Relaxed structures: Cu3BiSe4

Films of Cu3BiSe4 were cut with (010) or (110) faces. Each has the bulk's composition, and bare surfaces. Indices refer to the conventional cell of the ordered crystal (Pmn21). The in-plane lattice was held at the bulk's, and all atoms relaxed.

Cu3BiSe4 (Pmn21), relaxed in PBEsol:
{"group": "Pmn2_1", "cell": {"a": 7.959, "b": 6.836, "c": 6.68}, "sites": [["Bi", "2a", 0, 0.8299, 0.0013], ["Cu", "2a", 0, 0.1764, 0.5021], ["Cu", "4b", 0.2498, 0.6687, 0.5072], ["Se", "2a", 0, 0.2065, 0.1507], ["Se", "2a", 0, 0.842, 0.5799], ["Se", "4b", 0.2196, 0.355, 0.6562]]}

The (010) surface of Cu3BiSe4 (Pmn21), 13.7 Å film, relaxed in r2SCAN:
32
Lattice="6.7385 0 0 0 8.0317 0 0 0 24.5095" pbc="T T F"
Bi 3.491 4.016 6.229
Se 0.838 4.016 6.569
Se 0.949 0 6.708
Cu 3.161 0 7.319
Cu 0.132 1.989 7.637
Cu 0.132 6.043 7.637
Se 4.409 1.953 7.766
Se 4.409 6.079 7.766
Se 1.011 2.24 9.845
Se 1.011 5.792 9.845
Cu 3.388 2.032 9.951
Cu 3.388 5.999 9.951
Se 4.35 4.016 10.896
Se 3.874 0 11.122
Bi 6.699 0 11.073
Cu 0.007 4.016 11.077
Cu 3.377 0 13.433
Se 0.505 4.016 13.387
Bi 3.33 4.016 13.437
Se 0.981 0 13.614
Cu 0.019 1.984 14.559
Cu 0.019 6.048 14.559
Se 4.38 1.776 14.664
Se 4.38 6.256 14.664
Se 1.04 2.063 16.744
Se 1.04 5.969 16.744
Cu 3.501 2.027 16.872
Cu 3.501 6.005 16.872
Cu 6.53 4.016 17.191
Se 4.318 4.016 17.802
Se 4.207 0 17.941
Bi 0.122 0 18.281

The (010) surface of Cu3BiSe4 (Pmn21), 13.7 Å film, relaxed in PBEsol:
32
Lattice="6.6796 0 0 0 7.9593 0 0 0 24.5095" pbc="T T F"
Bi 3.468 3.98 6.285
Se 0.815 3.98 6.606
Se 0.945 0 6.78
Cu 3.134 0 7.429
Cu 0.125 1.982 7.676
Cu 0.125 5.978 7.676
Se 4.395 1.929 7.822
Se 4.395 6.03 7.822
Se 1.008 2.245 9.857
Se 1.008 5.714 9.857
Cu 3.358 2.013 9.966
Cu 3.358 5.946 9.966
Se 4.306 3.98 10.899
Se 3.818 0 11.129
Bi 6.637 0 11.065
Cu 6.67 3.98 11.093
Cu 3.33 0 13.417
Se 0.479 3.98 13.38
Bi 3.297 3.98 13.444
Se 0.966 0 13.61
Cu 0.019 1.966 14.544
Cu 0.019 5.993 14.544
Se 4.348 1.734 14.653
Se 4.348 6.225 14.653
Se 1.055 2.051 16.687
Se 1.055 5.909 16.687
Cu 3.465 1.998 16.833
Cu 3.465 5.961 16.833
Cu 6.474 3.98 17.081
Se 4.285 3.98 17.73
Se 4.154 0 17.903
Bi 0.129 0 18.224

The (110) surface of Cu3BiSe4 (Pmn21), 10.4 Å film, relaxed in r2SCAN:
32
Lattice="10.5881 0 0 0 6.7385 0 0 0 22.5421" pbc="T T F"
Bi 3.911 0.111 6.314
Se 3.797 4.173 6.584
Se 1.46 0.978 6.907
Cu 1.873 3.198 7.486
Se 7.451 4.395 7.783
Cu 5.347 3.464 8.25
Cu 7.331 6.588 8.396
Se 5.289 1.029 8.482
Se 0.485 4.417 8.903
Cu 0.734 0.064 8.986
Se 9.14 1.089 9.199
Cu 8.87 3.475 9.393
Se 4.72 4.368 10.364
Cu 4.397 6.734 10.451
Se 2.116 0.523 10.866
Bi 2.152 3.381 10.899
Bi 8.284 0.012 11.644
Se 8.319 3.893 11.676
Cu 6.038 3.364 12.091
Se 5.716 0.998 12.178
Cu 1.566 0.106 13.149
Se 1.296 4.459 13.343
Se 9.951 1.048 13.639
Cu 9.702 3.433 13.556
Cu 3.105 3.219 14.147
Se 5.147 4.398 14.06
Cu 5.089 0.095 14.292
Se 2.984 1.026 14.759
Cu 8.563 6.567 15.056
Se 8.976 4.347 15.635
Se 6.639 0.804 15.958
Bi 6.524 3.48 16.228

The (110) surface of Cu3BiSe4 (Pmn21), 10.4 Å film, relaxed in PBEsol:
32
Lattice="10.4917 0 0 0 6.6796 0 0 0 22.5421" pbc="T T F"
Bi 3.893 0.125 6.349
Se 3.764 4.129 6.578
Se 1.44 0.991 6.923
Cu 1.898 3.167 7.561
Se 7.367 4.351 7.916
Cu 5.254 3.422 8.256
Se 5.234 1.037 8.531
Cu 7.256 6.552 8.453
Cu 0.737 0.061 8.969
Se 0.534 4.37 8.992
Se 9.096 1.105 9.129
Cu 8.848 3.438 9.453
Se 4.7 4.331 10.36
Cu 4.355 6.668 10.467
Se 2.092 0.487 10.842
Bi 2.168 3.333 10.996
Bi 8.173 6.673 11.546
Se 8.249 3.827 11.7
Cu 5.985 3.328 12.075
Se 5.64 0.991 12.182
Cu 1.492 0.098 13.089
Se 1.244 4.445 13.413
Se 9.807 1.03 13.55
Cu 9.603 3.401 13.573
Se 5.107 4.377 14.011
Cu 3.085 3.212 14.089
Cu 5.086 0.083 14.286
Se 2.974 1.011 14.626
Cu 8.443 6.507 14.981
Se 8.9 4.33 15.619
Se 6.577 0.789 15.964
Bi 6.447 3.465 16.193
